Relaxed surfaces of Hg2Ti10B16Pb (P3m1)

Miller indices refer to the conventional cell with roughly a = 3.0 Å, c = 37.6 Å. A slab's termination, or an adsorbate's site, needn't be the most stable one. Unless it was free, the lattice is the bulk crystal's, which may come from another functional.

A (10-13) slab (80 B, 10 Hg, 5 Pb and 50 Ti atoms), relaxed in PBEsol with the first 79 atoms held:
145
Lattice="3.0417 0 0 1.5208 38.3096 0 0 0 30.2444" pbc="T T F"
Ti 1.521 24.567 11.595
B 3.042 29.413 11.719
B 1.521 8.743 11.849
Ti 1.521 0.676 11.943
Ti 3.042 13.518 11.958
B 3.042 5.455 12.053
B 3.042 22.828 12.126
Ti 1.521 27.678 12.251
Hg 1.521 36.498 12.316
B 3.042 32.539 12.378
B 1.521 11.857 12.505
Ti 1.521 3.72 12.584
B 3.042 8.562 12.708
B 3.042 25.943 12.782
Ti 1.521 30.786 12.906
B 1.521 22.639 12.983
B 3.042 1.98 13.115
Ti 1.521 6.828 13.24
Hg 1.521 15.581 13.29
B 3.042 11.683 13.366
B 3.042 29.048 13.437
Ti 3.042 20.987 13.532
Ti 1.521 33.831 13.548
B 1.521 25.762 13.642
B 3.042 5.095 13.772
Ti 1.521 9.938 13.895
Pb 1.521 18.428 13.89
B 1.521 1.786 13.971
B 3.042 32.163 14.094
Ti 3.042 24.023 14.172
B 1.521 28.87 14.297
B 3.042 8.2 14.426
Ti 3.042 0.132 14.52
Ti 1.521 12.974 14.535
B 1.521 4.912 14.63
B 1.521 22.285 14.703
Ti 3.042 27.134 14.828
Hg 3.042 35.955 14.893
B 1.521 31.996 14.956
B 3.042 11.314 15.083
Ti 3.042 3.177 15.162
B 1.521 8.019 15.285
B 1.521 25.399 15.36
Ti 3.042 30.242 15.484
B 3.042 22.096 15.561
B 1.521 1.437 15.692
Ti 3.042 6.285 15.817
B 1.521 11.14 15.943
Hg 3.042 15.037 15.868
B 1.521 28.505 16.015
Ti 1.521 20.443 16.11
Ti 3.042 33.287 16.125
B 3.042 25.218 16.219
B 1.521 4.552 16.349
B 3.042 1.243 16.549
Ti 3.042 9.395 16.473
Pb 3.042 17.885 16.468
B 1.521 31.62 16.671
Ti 1.521 23.48 16.75
B 3.042 28.326 16.874
B 1.521 7.657 17.004
Ti 3.042 12.431 17.113
Ti 3.042 37.898 17.098
B 3.042 4.368 17.208
B 3.042 21.741 17.281
Ti 1.521 26.591 17.406
B 3.042 31.452 17.533
Hg 1.521 35.411 17.471
Ti 1.521 2.633 17.739
B 1.521 10.77 17.66
B 3.042 7.476 17.863
B 3.042 24.856 17.937
B 1.521 21.553 18.138
Ti 1.521 29.699 18.061
B 3.042 0.893 18.27
Ti 1.521 5.741 18.395
Hg 1.521 14.494 18.445
B 3.042 10.596 18.521
B 3.042 27.961 18.592
B 1.521 12.798 7.652
B 3.042 12.694 8.167
B 3.042 30.051 8.555
Ti 1.521 10.897 8.831
B 1.521 29.867 9.062
B 3.042 33.229 9.252
B 3.042 9.313 9.369
Ti 1.521 14.008 9.441
B 1.521 23.318 9.825
Ti 3.042 28.118 9.758
B 1.521 33.171 9.789
B 3.042 12.342 9.932
B 1.521 9.014 10.074
B 3.042 23.142 10.35
B 1.521 26.523 10.262
Ti 3.042 31.324 10.365
Hg 3.042 16.176 10.475
Ti 3.042 7.324 10.743
B 1.521 2.496 10.793
B 1.521 12.179 10.797
Pb 3.042 19.022 10.797
B 1.521 29.553 10.838
Ti 1.521 21.474 11.02
B 3.042 26.279 11.027
Ti 3.042 34.414 11.1
B 3.042 2.347 11.338
B 1.521 5.721 11.262
Ti 3.042 10.469 11.364
B 1.521 32.73 11.521
Ti 3.042 19.889 18.729
Ti 1.521 32.737 18.723
B 1.521 24.685 18.789
B 3.042 4.031 18.927
Ti 1.521 8.841 18.99
B 1.521 0.703 19.104
B 3.042 31.072 19.247
Ti 3.042 22.935 19.289
Pb 1.521 17.255 19.401
B 1.521 27.792 19.458
B 3.042 7.173 19.65
Ti 1.521 11.974 19.574
Ti 1.521 37.368 19.699
B 1.521 3.86 19.791
B 1.521 21.23 19.871
Ti 3.042 26.031 19.917
Hg 3.042 34.881 20.038
B 1.521 30.893 20.122
Ti 3.042 2.095 20.271
B 1.521 6.859 20.375
Ti 3.042 29.194 20.491
B 1.521 24.384 20.569
B 3.042 21.055 20.731
B 1.521 0.393 20.839
Ti 3.042 5.238 20.901
Ti 3.042 32.266 21.17
Hg 3.042 13.947 21.262
Ti 1.521 19.451 21.305
B 3.042 24.082 21.288
B 1.521 3.548 21.567
B 3.042 0.202 21.71
Ti 1.521 22.496 21.756
Ti 3.042 36.842 22.124
B 3.042 3.227 22.283
Pb 3.042 16.955 22.348
Ti 1.521 1.648 22.731
Hg 1.521 34.32 22.747

A (10-11) slab (64 B, 8 Hg, 4 Pb and 40 Ti atoms), relaxed in PBEsol with the first 49 atoms held:
116
Lattice="3.0417 0 0 1.5208 37.5781 0 0 0 27.5023" pbc="T T F"
Ti 3.042 5.085 11.618
B 3.042 30.106 11.616
Ti 3.042 8.254 11.841
B 3.042 33.282 11.839
B 1.521 23.696 12.046
Ti 3.042 11.424 12.063
Hg 3.042 37.147 12.111
Ti 3.042 14.519 12.281
B 1.521 26.879 12.269
B 1.521 3.434 12.382
B 1.521 30.047 12.492
B 1.521 6.61 12.605
B 1.521 33.234 12.716
B 1.521 9.775 12.828
Ti 3.042 22.134 12.816
Ti 3.042 25.23 13.034
B 1.521 12.95 13.051
B 3.042 3.36 13.257
Hg 1.521 16.746 13.318
Ti 3.042 28.401 13.256
B 3.042 6.546 13.481
Pb 1.521 19.649 13.522
Ti 3.042 31.57 13.479
B 3.042 9.714 13.704
Ti 3.042 34.674 13.697
B 1.521 23.58 13.798
B 3.042 12.895 13.927
Ti 1.521 1.797 14.028
B 1.521 26.756 14.021
Ti 1.521 4.901 14.246
B 1.521 29.921 14.244
Ti 1.521 8.069 14.468
B 1.521 33.097 14.467
Ti 1.521 11.239 14.691
B 3.042 23.511 14.673
Hg 1.521 36.962 14.738
Ti 1.521 14.335 14.909
B 3.042 26.694 14.897
B 3.042 3.25 15.01
B 3.042 29.862 15.12
B 3.042 6.425 15.233
B 3.042 33.049 15.344
Ti 1.521 21.949 15.444
B 3.042 9.591 15.455
B 3.042 12.765 15.679
Ti 1.521 25.045 15.661
B 1.521 3.175 15.885
Hg 3.042 16.561 15.945
Ti 1.521 28.217 15.884
B 1.521 6.881 7.638
B 1.521 10.113 7.844
B 1.521 13.358 8.118
B 3.042 6.788 8.167
B 3.042 10.074 8.403
B 3.042 13.375 8.659
B 1.521 24.011 8.834
Ti 1.521 5.148 9.089
Ti 1.521 8.394 9.249
B 1.521 30.258 9.272
B 3.042 23.934 9.374
Ti 1.521 11.626 9.475
B 1.521 33.487 9.517
B 3.042 3.644 9.841
Ti 1.521 14.77 9.784
B 3.042 30.16 9.815
B 3.042 6.732 9.966
B 3.042 33.504 10.061
B 3.042 9.955 10.19
Ti 1.521 22.349 10.203
B 3.042 13.158 10.438
Pb 3.042 19.885 10.442
Hg 3.042 17.032 10.482
Ti 1.521 25.427 10.499
B 1.521 3.451 10.581
Ti 1.521 28.567 10.718
B 1.521 6.696 10.854
Ti 1.521 31.758 10.879
B 1.521 9.897 11.068
B 3.042 23.77 11.174
Ti 1.521 34.912 11.182
B 1.521 13.075 11.312
B 3.042 26.944 11.412
Ti 3.042 1.976 11.479
B 1.521 6.374 16.112
Ti 1.521 31.398 16.1
B 1.521 9.53 16.337
Ti 1.521 34.491 16.34
B 3.042 23.394 16.44
Pb 3.042 19.425 16.47
Ti 3.042 1.6 16.613
B 1.521 12.701 16.562
B 3.042 26.574 16.649
Ti 3.042 4.691 16.812
B 3.042 29.75 16.879
Ti 3.042 7.898 16.953
B 3.042 32.917 17.092
Ti 3.042 11.073 17.184
B 1.521 23.319 17.303
Ti 3.042 14.196 17.436
Hg 3.042 36.805 17.36
B 1.521 26.515 17.52
B 1.521 3.109 17.664
B 1.521 29.71 17.749
B 1.521 32.864 17.977
Ti 3.042 21.799 18.062
Ti 3.042 24.875 18.211
B 3.042 2.864 18.441
Ti 3.042 28.041 18.438
Ti 3.042 31.239 18.585
Hg 1.521 16.357 18.817
Ti 3.042 34.355 18.839
Ti 1.521 1.492 19.211
B 1.521 26.394 19.314
Pb 1.521 19.468 19.416
B 3.042 26.364 19.852
Hg 1.521 36.603 20.107

A (01-13) slab (80 B, 10 Hg, 5 Pb and 50 Ti atoms), relaxed in PBEsol with the first 75 atoms held:
145
Lattice="3.0417 0 0 -1.5208 38.3096 0 0 0 29.9753" pbc="T T F"
Ti 1.521 12.111 11.595
B 0 7.266 11.719
B 1.521 27.935 11.848
Ti 1.521 36.004 11.942
Ti 0 23.16 11.958
B 0 13.85 12.126
B 0 31.224 12.052
Hg 1.521 0.181 12.315
Ti 1.521 9.002 12.25
B 0 4.141 12.378
B 1.521 24.82 12.505
Ti 1.521 32.959 12.584
B 0 28.116 12.708
B 0 10.736 12.782
Ti 1.521 5.894 12.906
B 1.521 14.038 12.983
B 0 34.699 13.115
Ti 1.521 29.851 13.239
Pb 1.521 20.964 13.318
B 0 7.631 13.437
B 0 24.994 13.366
Ti 1.521 2.849 13.547
Ti 0 15.691 13.532
B 1.521 10.917 13.641
B 0 31.584 13.771
Hg 1.521 18.117 13.918
Ti 1.521 26.74 13.895
B 1.521 34.894 13.971
B 0 4.516 14.093
Ti 0 12.655 14.172
B 1.521 7.81 14.296
B 0 28.479 14.426
Ti 1.521 23.704 14.535
Ti 0 36.547 14.52
B 1.521 31.768 14.63
B 1.521 14.393 14.703
Ti 0 9.545 14.828
Hg 0 0.724 14.893
B 1.521 4.684 14.955
B 0 25.364 15.083
Ti 0 33.503 15.162
B 1.521 28.66 15.285
B 1.521 11.279 15.36
Ti 0 6.437 15.483
B 0 14.581 15.561
B 1.521 35.242 15.692
Ti 0 30.395 15.817
Pb 0 21.507 15.896
B 1.521 25.537 15.943
B 1.521 8.174 16.014
Ti 0 3.393 16.125
Ti 1.521 16.235 16.11
B 0 11.46 16.219
B 1.521 32.127 16.349
Hg 0 18.66 16.496
Ti 0 27.284 16.473
B 0 35.437 16.548
B 1.521 5.059 16.671
Ti 1.521 13.198 16.75
B 0 8.353 16.874
B 1.521 29.022 17.003
Ti 0 24.247 17.113
Ti 1.521 37.091 17.097
B 0 32.311 17.207
B 0 14.936 17.281
Ti 1.521 10.088 17.405
Hg 1.521 1.268 17.47
B 0 5.227 17.533
B 1.521 25.907 17.66
Ti 1.521 34.046 17.739
B 0 11.822 17.937
B 0 29.203 17.863
Ti 1.521 6.981 18.061
B 1.521 15.125 18.138
B 0 35.786 18.27
B 1.521 23.929 7.609
B 0 23.991 8.151
Ti 1.521 28.889 8.241
B 0 6.627 8.555
B 0 30.445 8.699
Ti 1.521 25.743 8.819
B 1.521 6.811 9.061
B 0 3.452 9.251
B 0 27.461 9.276
Ti 1.521 22.678 9.372
B 1.521 30.765 9.42
B 1.521 3.51 9.787
Ti 0 8.561 9.757
B 1.521 13.414 9.836
B 0 24.312 9.925
B 1.521 27.622 10.131
Ti 0 32.445 10.084
Pb 0 20.354 10.224
B 1.521 10.151 10.263
Ti 0 5.356 10.366
B 0 13.559 10.357
B 1.521 34.081 10.594
Ti 0 29.326 10.71
B 1.521 7.125 10.838
B 1.521 24.483 10.78
B 0 10.404 11.023
Ti 0 2.264 11.098
Ti 1.521 15.231 11.056
Hg 0 17.623 11.099
B 1.521 31.074 11.191
Ti 0 26.219 11.33
B 0 34.397 11.307
B 1.521 3.95 11.52
Ti 1.521 30.964 18.38
B 0 26.069 18.517
B 0 8.721 18.599
Ti 1.521 3.939 18.72
Ti 0 16.776 18.742
B 1.521 11.992 18.79
Pb 1.521 22.104 18.806
Ti 1.521 27.795 18.964
B 0 32.671 18.983
Hg 1.521 19.232 19.127
B 1.521 35.957 19.133
B 0 5.604 19.246
Ti 0 13.743 19.292
B 1.521 8.886 19.462
B 0 29.539 19.634
Ti 0 37.632 19.63
Ti 1.521 24.823 19.672
B 1.521 32.932 19.746
Ti 0 10.649 19.92
B 1.521 15.446 19.872
Hg 0 1.78 20.06
B 1.521 5.783 20.122
B 1.521 29.691 20.16
Ti 0 34.557 20.251
Ti 0 7.481 20.492
B 1.521 12.296 20.573
B 0 15.63 20.745
B 1.521 36.291 20.879
Ti 0 4.405 21.163
Ti 1.521 17.314 21.157
B 0 12.6 21.292
Pb 0 22.961 21.641
B 0 36.655 21.614
Ti 1.521 14.188 21.756
Hg 0 19.768 21.94
Ti 1.521 38.099 22.189
Hg 1.521 2.365 22.742

A (10-12) slab (64 B, 8 Hg, 4 Pb and 40 Ti atoms), relaxed in PBEsol with the first 48 atoms held:
116
Lattice="3.0417 0 0 0 37.854 0 0 0 26.5117" pbc="T T F"
Hg 1.521 36.999 11.143
Ti 1.521 25.046 11.237
B 1.521 12.679 11.272
Pb 0 19.444 11.336
Ti 0 7.827 11.477
B 0 33.053 11.475
B 1.521 2.982 11.682
Ti 1.521 28.194 11.679
Ti 0 10.974 11.919
B 0 23.347 11.885
B 1.521 6.134 12.125
Ti 1.521 31.339 12.121
B 0 26.499 12.328
Ti 0 14.047 12.351
B 0 2.846 12.55
B 1.521 9.276 12.567
Ti 1.521 34.421 12.554
B 1.521 23.217 12.753
B 0 29.642 12.769
B 0 6.01 12.995
B 1.521 12.428 13.01
Ti 1.521 1.234 13.21
B 1.521 26.377 13.197
B 0 32.795 13.212
B 0 9.154 13.437
Ti 0 21.606 13.413
Hg 1.521 16.196 13.54
Ti 1.521 4.315 13.643
B 1.521 29.523 13.639
Ti 0 24.679 13.845
Hg 0 36.632 13.752
B 0 12.313 13.88
Pb 1.521 19.078 13.945
Ti 1.521 7.46 14.085
B 1.521 32.686 14.084
B 0 2.615 14.291
Ti 0 27.828 14.288
Ti 1.521 10.607 14.528
B 1.521 22.981 14.493
B 0 5.768 14.734
Ti 0 30.973 14.73
B 1.521 26.133 14.936
Ti 1.521 13.68 14.959
B 1.521 2.48 15.159
B 0 8.91 15.176
Ti 0 34.054 15.163
B 0 22.851 15.362
B 1.521 29.276 15.378
B 1.521 9.952 7.626
B 0 30.313 7.828
B 0 9.792 8.146
B 1.521 13.123 8.091
B 1.521 30.159 8.346
B 0 33.519 8.304
B 0 13.128 8.64
B 1.521 33.5 8.847
Ti 1.521 8.093 8.95
Ti 0 28.46 9.154
Ti 1.521 11.328 9.346
B 0 3.269 9.373
Ti 0 31.702 9.542
B 0 6.549 9.577
B 1.521 23.661 9.551
Ti 1.521 14.447 9.831
B 1.521 26.912 9.776
B 1.521 3.176 9.905
B 0 9.595 9.937
B 0 23.542 10.091
B 1.521 29.964 10.138
Ti 0 34.834 10.052
B 1.521 6.353 10.351
B 0 12.815 10.408
B 0 26.717 10.553
B 1.521 33.185 10.609
Ti 0 1.529 10.691
Hg 0 16.644 10.709
B 1.521 9.504 10.821
Ti 1.521 21.936 10.867
B 0 29.872 11.022
Ti 0 4.691 11.05
B 1.521 5.653 15.594
B 0 12.072 15.621
Ti 0 0.878 15.845
B 0 26.021 15.795
B 1.521 32.432 15.818
B 1.521 8.798 16.051
Ti 1.521 21.235 16.054
Ti 0 3.944 16.209
Hg 0 15.861 16.195
B 0 29.163 16.252
Hg 1.521 36.277 16.338
Ti 1.521 24.311 16.409
B 1.521 11.943 16.5
Ti 0 7.071 16.63
B 0 32.314 16.699
Ti 1.521 27.438 16.83
B 1.521 2.282 16.9
Pb 0 18.681 16.944
Ti 0 10.275 16.988
B 0 22.646 17.111
Ti 1.521 30.64 17.185
B 1.521 5.472 17.394
Ti 0 13.385 17.466
B 0 25.839 17.593
Ti 1.521 33.748 17.656
B 0 2.15 17.779
B 1.521 22.536 17.977
B 0 5.216 18.132
Ti 1.521 0.517 18.313
B 1.521 25.586 18.329
Ti 1.521 3.66 18.695
Ti 0 20.994 18.684
Ti 0 24.035 18.91
Hg 1.521 15.447 19.023
Hg 0 35.903 19.097
Pb 1.521 18.542 19.875

A (01-13) slab (80 B, 10 Hg, 5 Pb and 50 Ti atoms), relaxed in PBEsol with the first 79 atoms held:
145
Lattice="3.0417 0 0 -1.5208 38.3096 0 0 0 30.2441" pbc="T T F"
Ti 1.521 12.111 11.595
B 0 7.266 11.719
B 1.521 27.935 11.848
Ti 1.521 36.004 11.942
Ti 0 23.16 11.958
B 0 13.85 12.126
B 0 31.224 12.052
Hg 1.521 0.181 12.315
Ti 1.521 9.002 12.25
B 0 4.141 12.378
B 1.521 24.82 12.505
Ti 1.521 32.959 12.584
B 0 28.116 12.708
B 0 10.736 12.782
Ti 1.521 5.894 12.906
B 1.521 14.038 12.983
B 0 34.699 13.115
Ti 1.521 29.851 13.239
Pb 1.521 20.964 13.318
B 0 7.631 13.437
B 0 24.994 13.366
Ti 1.521 2.849 13.547
Ti 0 15.691 13.532
B 1.521 10.917 13.641
B 0 31.584 13.771
Hg 1.521 18.117 13.918
Ti 1.521 26.74 13.895
B 1.521 34.894 13.971
B 0 4.516 14.093
Ti 0 12.655 14.172
B 1.521 7.81 14.296
B 0 28.479 14.426
Ti 1.521 23.704 14.535
Ti 0 36.547 14.52
B 1.521 31.768 14.63
B 1.521 14.393 14.703
Ti 0 9.545 14.828
Hg 0 0.724 14.893
B 1.521 4.684 14.955
B 0 25.364 15.083
Ti 0 33.503 15.162
B 1.521 28.66 15.285
B 1.521 11.279 15.36
Ti 0 6.437 15.483
B 0 14.581 15.561
B 1.521 35.242 15.692
Ti 0 30.395 15.817
Pb 0 21.507 15.896
B 1.521 25.537 15.943
B 1.521 8.174 16.014
Ti 0 3.393 16.125
Ti 1.521 16.235 16.11
B 0 11.46 16.219
B 1.521 32.127 16.349
Hg 0 18.66 16.496
Ti 0 27.284 16.473
B 0 35.437 16.548
B 1.521 5.059 16.671
Ti 1.521 13.198 16.75
B 0 8.353 16.874
B 1.521 29.022 17.003
Ti 0 24.247 17.113
Ti 1.521 37.091 17.097
B 0 32.311 17.207
B 0 14.936 17.281
Ti 1.521 10.088 17.405
Hg 1.521 1.268 17.47
B 0 5.227 17.533
B 1.521 25.907 17.66
Ti 1.521 34.046 17.739
B 0 11.822 17.937
B 0 29.203 17.863
Ti 1.521 6.981 18.061
B 1.521 15.125 18.138
B 0 35.786 18.27
Ti 1.521 30.938 18.394
Pb 1.521 22.051 18.473
B 0 26.081 18.521
B 0 8.718 18.592
B 1.521 23.95 7.616
B 0 24.019 8.142
B 0 6.627 8.556
Ti 1.521 25.804 8.824
B 1.521 6.811 9.061
B 0 3.451 9.252
Ti 1.521 22.694 9.383
B 0 27.378 9.374
B 1.521 3.508 9.789
Ti 0 8.562 9.757
B 1.521 13.415 9.836
B 0 24.338 9.924
B 1.521 27.675 10.077
Pb 0 20.367 10.242
B 1.521 10.151 10.263
Ti 0 5.355 10.365
B 0 13.559 10.357
Ti 0 29.358 10.744
B 1.521 7.125 10.838
B 1.521 24.497 10.788
B 1.521 34.183 10.793
B 0 10.405 11.023
Ti 0 2.265 11.1
Ti 1.521 15.232 11.056
Hg 0 17.624 11.102
B 1.521 30.961 11.262
B 0 34.333 11.337
Ti 0 26.21 11.363
B 1.521 3.949 11.521
Ti 1.521 3.943 18.723
Ti 0 16.774 18.74
B 1.521 11.992 18.789
B 0 32.649 18.927
Ti 1.521 27.838 18.991
Hg 1.521 19.231 19.141
B 1.521 35.976 19.104
B 0 5.607 19.247
Ti 0 13.741 19.291
B 1.521 8.886 19.458
Ti 1.521 24.759 19.621
B 0 29.508 19.649
Ti 0 37.621 19.699
B 1.521 32.819 19.79
Ti 0 10.647 19.918
B 1.521 15.443 19.871
Hg 0 1.798 20.038
B 1.521 5.786 20.122
Ti 0 34.584 20.27
B 1.521 29.822 20.375
Ti 0 7.485 20.491
B 1.521 12.294 20.572
B 0 15.626 20.743
B 1.521 36.286 20.838
Ti 0 31.441 20.901
Ti 0 4.412 21.169
Ti 1.521 17.303 21.168
B 0 12.597 21.291
Pb 0 22.815 21.434
B 1.521 33.131 21.566
B 0 36.477 21.709
Ti 1.521 14.185 21.755
Hg 0 19.719 21.938
Ti 1.521 38.146 22.123
B 0 33.453 22.282
Ti 1.521 35.032 22.731
Hg 1.521 2.358 22.752

A (01-12) slab (64 B, 8 Hg, 4 Pb and 40 Ti atoms), relaxed in PBEsol with the first 48 atoms held:
116
Lattice="3.0417 0 0 0 37.854 0 0 0 26.5307" pbc="T T F"
Hg 1.521 0.122 11.143
Ti 1.521 12.074 11.237
B 1.521 24.439 11.272
Hg 0 17.54 11.355
B 0 4.068 11.475
Ti 0 29.294 11.477
Ti 1.521 8.927 11.679
B 1.521 34.139 11.682
B 0 13.772 11.885
Ti 0 26.145 11.919
Ti 1.521 5.781 12.121
B 1.521 30.986 12.125
B 0 10.62 12.328
Ti 0 23.072 12.351
B 0 34.275 12.55
Ti 1.521 2.7 12.554
B 1.521 27.844 12.567
B 0 7.478 12.769
B 1.521 13.901 12.753
B 1.521 24.691 13.01
B 0 31.111 12.995
B 0 4.326 13.212
B 1.521 10.743 13.197
Ti 1.521 35.887 13.21
Ti 0 15.513 13.413
B 0 27.966 13.437
B 1.521 7.598 13.639
Pb 1.521 20.789 13.559
Ti 1.521 32.806 13.643
Hg 0 0.489 13.752
Ti 0 12.441 13.845
B 0 24.806 13.881
Hg 1.521 17.907 13.964
B 1.521 4.435 14.084
Ti 1.521 29.661 14.085
Ti 0 9.293 14.288
B 0 34.505 14.291
B 1.521 14.138 14.493
Ti 1.521 26.512 14.528
Ti 0 6.148 14.73
B 0 31.353 14.734
B 1.521 10.987 14.936
Ti 1.521 23.439 14.959
Ti 0 3.067 15.163
B 0 28.21 15.176
B 1.521 34.641 15.158
B 1.521 7.845 15.378
B 0 14.268 15.362
B 1.521 27.168 7.63
B 0 6.808 7.828
B 1.521 24.031 8.075
B 0 27.333 8.15
B 0 3.602 8.304
B 1.521 6.962 8.346
B 0 24.009 8.628
B 1.521 3.621 8.848
Ti 1.521 29.029 8.95
Ti 0 8.66 9.153
Ti 1.521 25.8 9.349
B 0 33.851 9.373
Ti 0 5.418 9.542
B 1.521 13.481 9.561
B 0 30.573 9.577
B 1.521 10.206 9.777
Ti 1.521 22.687 9.807
B 0 27.53 9.94
B 1.521 33.944 9.905
Ti 0 2.287 10.052
B 1.521 7.156 10.137
B 0 13.586 10.1
B 0 24.303 10.404
B 1.521 30.769 10.351
Pb 0 20.3 10.527
B 1.521 3.936 10.609
B 0 10.403 10.553
Ti 0 35.591 10.691
B 1.521 27.62 10.823
Ti 1.521 15.2 10.886
B 0 7.248 11.023
Ti 0 32.43 11.051
B 0 25.058 15.624
B 1.521 31.469 15.594
B 1.521 4.688 15.818
B 0 11.1 15.796
Ti 0 36.243 15.845
B 1.521 28.327 16.049
Ti 1.521 15.879 16.074
Ti 0 33.177 16.208
Hg 1.521 0.844 16.339
B 0 7.957 16.252
Ti 1.521 12.811 16.416
Pb 0 21.218 16.506
B 1.521 25.188 16.489
Hg 0 18.304 16.608
Ti 0 30.052 16.627
B 0 4.807 16.699
Ti 1.521 9.684 16.831
B 1.521 34.839 16.899
Ti 0 26.856 16.991
B 0 14.474 17.113
Ti 1.521 6.48 17.185
B 1.521 31.649 17.394
B 0 11.281 17.597
Ti 0 23.889 17.581
Ti 1.521 3.374 17.657
B 0 34.97 17.779
B 1.521 14.597 17.997
B 0 31.905 18.131
B 1.521 11.533 18.335
Ti 1.521 36.603 18.313
Ti 0 16.252 18.52
Ti 1.521 33.461 18.695
Ti 0 13.089 18.905
Hg 0 1.218 19.096
Pb 1.521 21.872 19.383
Hg 1.521 18.652 19.46

A (01-11) slab (64 B, 8 Hg, 4 Pb and 40 Ti atoms), relaxed in PBEsol with the first 51 atoms held:
116
Lattice="3.0417 0 0 -1.5208 37.5781 0 0 0 27.3437" pbc="T T F"
B 0 10.452 11.393
Ti 0 35.412 11.4
B 0 7.287 11.616
Ti 0 32.308 11.618
B 0 4.112 11.839
Ti 0 29.14 11.841
B 1.521 13.696 12.046
Hg 0 0.246 12.111
Ti 0 25.968 12.064
B 1.521 10.514 12.269
Ti 0 22.872 12.281
B 1.521 33.959 12.382
B 1.521 7.346 12.492
B 1.521 30.783 12.605
B 1.521 4.16 12.716
Ti 0 15.258 12.816
B 1.521 27.617 12.828
Ti 0 12.163 13.034
B 1.521 24.442 13.051
Ti 0 8.992 13.256
Pb 1.521 20.51 13.327
B 0 34.034 13.257
Ti 0 5.824 13.479
Hg 1.521 17.607 13.531
B 0 30.847 13.481
Ti 0 2.72 13.697
B 0 27.679 13.704
B 1.521 13.811 13.798
B 0 24.496 13.927
B 1.521 10.637 14.021
Ti 1.521 35.597 14.028
B 1.521 7.472 14.244
Ti 1.521 32.493 14.246
B 1.521 4.296 14.467
Ti 1.521 29.324 14.468
Hg 1.521 0.431 14.738
B 0 13.88 14.673
Ti 1.521 26.153 14.691
B 0 10.699 14.897
Ti 1.521 23.057 14.909
B 0 34.143 15.01
B 0 7.531 15.12
B 0 30.968 15.233
B 0 4.344 15.343
Ti 1.521 15.443 15.444
B 0 27.802 15.456
Ti 1.521 12.347 15.661
B 0 24.627 15.679
Ti 1.521 9.177 15.884
B 1.521 34.219 15.885
Pb 0 20.695 15.955
B 1.521 30.478 7.652
B 1.521 24.183 8.076
B 0 30.51 8.176
B 0 24.18 8.619
B 1.521 13.523 8.85
B 1.521 10.306 9.036
Ti 1.521 32.194 9.076
B 1.521 7.119 9.258
Ti 1.521 28.991 9.298
B 0 13.624 9.384
B 1.521 3.885 9.524
Ti 1.521 25.818 9.519
B 0 10.336 9.603
Ti 1.521 22.722 9.662
B 0 7.162 9.824
B 0 33.724 9.823
B 0 30.629 9.976
B 0 3.882 10.066
Pb 0 20.312 10.196
B 0 27.449 10.205
Ti 1.521 15.159 10.302
Ti 1.521 12.012 10.445
B 0 24.269 10.423
B 1.521 33.919 10.56
Ti 1.521 8.814 10.673
Hg 0 17.499 10.668
Ti 1.521 5.615 10.886
B 1.521 30.68 10.859
B 1.521 27.504 11.065
Ti 1.521 2.47 11.192
B 0 13.659 11.176
B 1.521 24.326 11.294
Ti 1.521 6.004 16.104
B 1.521 31.045 16.099
Hg 0 17.803 16.223
Ti 1.521 2.913 16.347
B 1.521 27.862 16.327
B 0 14 16.425
B 1.521 24.662 16.553
Ti 0 35.797 16.61
B 0 10.824 16.651
Ti 0 32.705 16.804
B 0 7.655 16.872
Ti 0 29.504 17.014
B 0 4.487 17.096
Ti 0 26.329 17.238
B 1.521 14.053 17.308
Hg 0 0.598 17.361
B 1.521 10.883 17.534
Ti 0 23.208 17.458
B 1.521 34.289 17.663
B 1.521 7.72 17.752
B 1.521 4.55 17.984
Ti 0 15.642 17.985
B 1.521 27.987 18.122
Ti 0 12.532 18.154
Ti 0 9.352 18.375
B 0 34.536 18.436
Ti 0 6.182 18.598
B 0 28.029 18.653
Ti 0 3.053 18.845
Hg 1.521 17.937 19.047
Pb 1.521 21.043 18.978
Ti 1.521 35.909 19.206
Hg 1.521 0.803 20.106
